Relaxed structures from a DFT study of an adlayer of AlF on Al/Ir-terminated IrAl(110)

They can include metastable forms and reference structures, such as a clean host or a free molecule. Learned potentials proposed many of the starting structures, and made any amorphous part.

A slab (Al46F14Ir32), relaxed in rev-vdW-DF2 with the first 32 atoms held:
92
Lattice="10.4141 0 0 -3.4714 9.8185 0 0 0 22.5" pbc="T T F"
Ir 0.868 1.227 6
Al 3.471 1.227 6
Ir 6.075 1.227 6
Al 8.678 1.227 6
Al 0 3.682 6
Ir 2.603 3.682 6
Al 5.207 3.682 6
Ir 7.81 3.682 6
Ir -0.868 6.136 6
Al 1.736 6.136 6
Ir 4.339 6.136 6
Al 6.943 6.136 6
Al -1.736 8.591 6
Ir 0.868 8.591 6
Al 3.471 8.591 6
Ir 6.075 8.591 6
Al 0 0 8.126
Ir 2.603 0 8.126
Al 5.207 0 8.126
Ir 7.81 0 8.126
Ir -0.868 2.455 8.126
Al 1.736 2.455 8.126
Ir 4.339 2.455 8.126
Al 6.943 2.455 8.126
Al -1.736 4.909 8.126
Ir 0.868 4.909 8.126
Al 3.471 4.909 8.126
Ir 6.075 4.909 8.126
Ir -2.603 7.364 8.126
Al 0 7.364 8.126
Ir 2.603 7.364 8.126
Al 5.207 7.364 8.126
Ir 0.874 1.238 10.194
Ir 6.109 1.229 10.222
Ir 7.854 3.68 10.25
Ir -0.877 6.117 10.22
Ir 4.324 6.12 10.173
Al 3.501 1.16 10.307
Al 8.744 1.206 10.316
Ir 2.635 3.644 10.296
Al 0.06 3.656 10.296
Al 5.274 3.693 10.302
Al 1.737 6.065 10.292
Al 6.966 6.088 10.307
Al -1.662 8.584 10.296
Ir 0.911 8.553 10.323
Al 3.527 8.578 10.308
Ir 6.104 8.581 10.273
Al 7.159 2.3 12.25
Al 5.3 7.042 12.229
Al 5.458 0.032 12.308
Al 1.857 2.187 12.308
Al -1.389 4.717 12.329
Al 3.705 4.904 12.297
Al 0.048 7.034 12.332
Al -3.076 9.805 12.263
Ir 4.413 2.439 12.517
Ir 2.645 7.249 12.512
Ir -2.537 7.341 12.529
Ir 4.536 9.654 12.7
Ir -0.591 2.169 13.044
Ir 6.565 4.736 13.031
Ir 1.187 4.57 13.114
Ir -0.422 9.458 13.093
Al 6.307 8.422 14.106
Al 2.986 3.392 14.333
Al 1.288 8.257 14.289
Al 8.159 3.291 14.414
Al 3.989 7.867 14.539
Al 5.759 3.022 14.617
Al 4.338 0.949 14.824
Al 8.091 6.37 14.763
Al 7.067 0.787 14.961
Al 2.464 5.814 14.964
Al 5.255 5.666 15.059
Al -0.265 1.351 15.348
Al 0.158 4.375 15.351
F -0.69 6.009 15.427
Al -1.236 9.298 15.353
F 6.399 9.296 15.63
F 3.233 2.284 15.711
F 1.516 7.325 15.77
F 8.736 4.019 15.93
F 3.647 9.01 15.944
F 6.814 6.092 16.031
F -1.939 7.876 16.024
F 1.279 0.733 16.128
F 5.29 4.043 16.065
F 8.502 1.349 16.151
F 0.319 2.826 16.27
F 1.482 5.011 16.409
F 0.177 9.708 16.368

A slab (Al46F14Ir32), relaxed in rev-vdW-DF2 with the first 32 atoms held:
92
Lattice="10.4141 0 0 -3.4714 9.8185 0 0 0 22.5" pbc="T T F"
Ir 0.868 1.227 6
Al 3.471 1.227 6
Ir 6.075 1.227 6
Al 8.678 1.227 6
Al 0 3.682 6
Ir 2.603 3.682 6
Al 5.207 3.682 6
Ir 7.81 3.682 6
Ir -0.868 6.136 6
Al 1.736 6.136 6
Ir 4.339 6.136 6
Al 6.943 6.136 6
Al -1.736 8.591 6
Ir 0.868 8.591 6
Al 3.471 8.591 6
Ir 6.075 8.591 6
Al 0 0 8.126
Ir 2.603 0 8.126
Al 5.207 0 8.126
Ir 7.81 0 8.126
Ir -0.868 2.455 8.126
Al 1.736 2.455 8.126
Ir 4.339 2.455 8.126
Al 6.943 2.455 8.126
Al -1.736 4.909 8.126
Ir 0.868 4.909 8.126
Al 3.471 4.909 8.126
Ir 6.075 4.909 8.126
Ir -2.603 7.364 8.126
Al 0 7.364 8.126
Ir 2.603 7.364 8.126
Al 5.207 7.364 8.126
Ir 0.864 1.224 10.211
Ir 6.09 1.214 10.198
Ir -0.872 6.133 10.211
Ir 4.355 6.123 10.198
Al 3.486 1.159 10.291
Al 8.73 1.194 10.305
Ir 2.637 3.646 10.315
Al 0.065 3.659 10.312
Al 5.277 3.678 10.303
Ir 7.864 3.672 10.261
Al 1.751 6.068 10.291
Al 6.995 6.103 10.305
Al -1.671 8.568 10.312
Ir 0.902 8.555 10.315
Al 3.541 8.587 10.303
Ir 6.128 8.581 10.26
Al 7.1 2.234 12.228
Al 5.366 7.144 12.228
Al 5.453 0.005 12.301
Al 1.824 2.159 12.317
Al -1.386 4.829 12.302
Al 3.718 4.915 12.301
Al 0.089 7.07 12.317
Al -3.123 9.736 12.302
Ir 4.396 2.38 12.505
Ir 2.66 7.289 12.506
Ir 6.366 4.748 12.763
Ir 4.629 9.656 12.764
Ir -0.674 2.277 12.881
Ir -2.408 7.187 12.884
Ir 1.254 4.586 13.149
Ir -0.482 9.496 13.151
Al 8.108 3.438 14.246
Al 6.373 8.347 14.248
Al 3.004 3.349 14.308
Al 1.268 8.259 14.309
Al 5.738 3.067 14.525
Al 4.003 7.976 14.526
Al 7.058 0.84 14.945
Al 4.382 0.945 14.882
Al 5.323 5.75 14.945
Al 2.646 5.853 14.881
Al -0.35 1.504 15.191
Al -2.085 6.413 15.194
Al 0.407 4.547 15.395
Al -1.328 9.456 15.396
F 8.283 4.486 15.659
F 6.547 9.397 15.66
F 3.365 2.393 15.761
F 1.629 7.301 15.762
F 1.257 1.087 15.982
F 5.415 4.147 15.966
F -0.479 5.996 15.984
F 3.68 9.056 15.967
F 8.472 1.415 16.077
F 6.737 6.323 16.079
F -0.063 3.08 16.247
F -1.799 7.99 16.249
F 3.563 0.026 16.417
F 1.827 4.934 16.416

A slab (Al46F14Ir32), relaxed in rev-vdW-DF2 with the first 32 atoms held:
92
Lattice="10.4141 0 0 -3.4714 9.8185 0 0 0 22.5" pbc="T T F"
Ir 0.868 1.227 6
Al 3.471 1.227 6
Ir 6.075 1.227 6
Al 8.678 1.227 6
Al 0 3.682 6
Ir 2.603 3.682 6
Al 5.207 3.682 6
Ir 7.81 3.682 6
Ir -0.868 6.136 6
Al 1.736 6.136 6
Ir 4.339 6.136 6
Al 6.943 6.136 6
Al -1.736 8.591 6
Ir 0.868 8.591 6
Al 3.471 8.591 6
Ir 6.075 8.591 6
Al 0 0 8.126
Ir 2.603 0 8.126
Al 5.207 0 8.126
Ir 7.81 0 8.126
Ir -0.868 2.455 8.126
Al 1.736 2.455 8.126
Ir 4.339 2.455 8.126
Al 6.943 2.455 8.126
Al -1.736 4.909 8.126
Ir 0.868 4.909 8.126
Al 3.471 4.909 8.126
Ir 6.075 4.909 8.126
Ir -2.603 7.364 8.126
Al 0 7.364 8.126
Ir 2.603 7.364 8.126
Al 5.207 7.364 8.126
Ir 0.859 1.208 10.221
Ir 6.06 1.211 10.173
Ir -0.861 6.147 10.194
Ir 4.373 6.138 10.223
Ir 6.118 8.589 10.249
Al 3.473 1.156 10.292
Al 8.701 1.179 10.307
Ir 2.647 3.644 10.323
Al 0.074 3.674 10.296
Al 5.263 3.668 10.309
Ir 7.84 3.672 10.273
Al 1.766 6.069 10.307
Al 7.009 6.116 10.315
Al -1.676 8.565 10.296
Ir 0.9 8.553 10.296
Al 3.538 8.602 10.303
Al 7.036 2.134 12.229
Al 5.425 7.209 12.249
Al 1.785 2.124 12.332
Al -1.338 4.896 12.263
Al 3.723 4.941 12.309
Al 0.121 7.098 12.308
Al -3.124 9.624 12.33
Al 1.971 9.812 12.298
Ir 4.381 2.338 12.513
Ir -0.802 2.432 12.529
Ir 2.677 7.347 12.518
Ir 6.272 4.746 12.701
Ir -2.325 7.077 13.049
Ir 4.829 9.644 13.03
Ir 1.314 4.548 13.094
Ir -0.549 9.479 13.117
Al 8.043 3.517 14.107
Al 3.024 3.346 14.289
Al 1.251 8.3 14.334
Al 6.423 8.2 14.415
Al 5.724 2.958 14.539
Al 4.022 7.932 14.617
Al 9.828 1.463 14.764
Al 2.603 5.857 14.826
Al 4.197 0.904 14.968
Al 5.331 5.698 14.961
Al 6.989 0.758 15.057
F 1.045 1.1 15.428
Al 0.499 4.391 15.354
Al -2.002 6.261 15.354
Al -1.578 9.282 15.354
F 8.134 4.386 15.633
F 1.495 7.193 15.713
F 3.252 2.417 15.773
F 5.381 4.102 15.944
F 6.999 8.929 15.931
F 8.548 1.185 16.029
F -0.202 2.967 16.024
F -0.458 5.643 16.133
F 3.551 8.954 16.063
F 6.764 6.258 16.155
F -1.419 7.735 16.278
F 3.217 0.101 16.412
F 1.912 4.799 16.369

A slab (Al46F14Ir32), relaxed in rev-vdW-DF2 with the first 32 atoms held:
92
Lattice="10.4141 0 0 -3.4714 9.8185 0 0 0 22.5" pbc="T T F"
Ir 0.868 1.227 6
Al 3.471 1.227 6
Ir 6.075 1.227 6
Al 8.678 1.227 6
Al 0 3.682 6
Ir 2.603 3.682 6
Al 5.207 3.682 6
Ir 7.81 3.682 6
Ir -0.868 6.136 6
Al 1.736 6.136 6
Ir 4.339 6.136 6
Al 6.943 6.136 6
Al -1.736 8.591 6
Ir 0.868 8.591 6
Al 3.471 8.591 6
Ir 6.075 8.591 6
Al 0 0 8.126
Ir 2.603 0 8.126
Al 5.207 0 8.126
Ir 7.81 0 8.126
Ir -0.868 2.455 8.126
Al 1.736 2.455 8.126
Ir 4.339 2.455 8.126
Al 6.943 2.455 8.126
Al -1.736 4.909 8.126
Ir 0.868 4.909 8.126
Al 3.471 4.909 8.126
Ir 6.075 4.909 8.126
Ir -2.603 7.364 8.126
Al 0 7.364 8.126
Ir 2.603 7.364 8.126
Al 5.207 7.364 8.126
Ir 0.864 1.225 10.207
Ir 6.093 1.215 10.2
Ir -0.872 6.131 10.214
Ir 4.352 6.124 10.195
Al 3.488 1.159 10.291
Al 8.733 1.196 10.305
Ir 2.636 3.646 10.312
Al 0.062 3.657 10.311
Al 5.276 3.679 10.303
Ir 7.861 3.674 10.254
Al 1.749 6.068 10.291
Al 6.991 6.101 10.307
Al -1.67 8.569 10.314
Ir 0.902 8.555 10.317
Al 3.54 8.587 10.304
Ir 6.129 8.58 10.267
Al 7.112 2.244 12.226
Al 5.351 7.137 12.229
Al 5.453 0.009 12.304
Al 1.827 2.162 12.314
Al -1.398 4.814 12.303
Al 3.718 4.914 12.297
Al 0.082 7.068 12.32
Al -3.117 9.749 12.3
Ir 4.394 2.382 12.504
Ir 2.656 7.289 12.505
Ir 6.37 4.742 12.773
Ir -2.427 7.199 12.844
Ir 4.62 9.663 12.757
Ir -0.66 2.267 12.92
Ir 1.249 4.591 13.133
Ir -0.478 9.494 13.156
Al 6.368 8.354 14.233
Al 3.003 3.359 14.304
Al 8.109 3.429 14.264
Al 1.266 8.258 14.311
Al 5.737 3.067 14.53
Al 4 7.976 14.523
Al 7.06 0.844 14.947
Al 4.377 0.948 14.88
Al 5.311 5.746 14.942
Al 2.638 5.855 14.876
Al -0.35 1.499 15.228
Al -2.097 6.412 15.159
Al 0.396 4.538 15.376
Al -1.322 9.457 15.406
F 8.28 4.489 15.671
F 6.533 9.389 15.657
F 3.343 2.393 15.755
F 1.632 7.312 15.767
F -0.481 6.006 15.934
F 1.248 1.065 16.026
F 5.406 4.145 15.971
F 3.678 9.059 15.963
F 8.468 1.411 16.102
F 6.731 6.328 16.058
F -1.807 7.983 16.231
F -0.057 3.084 16.262
F 3.569 0.026 16.424
F 1.812 4.938 16.401
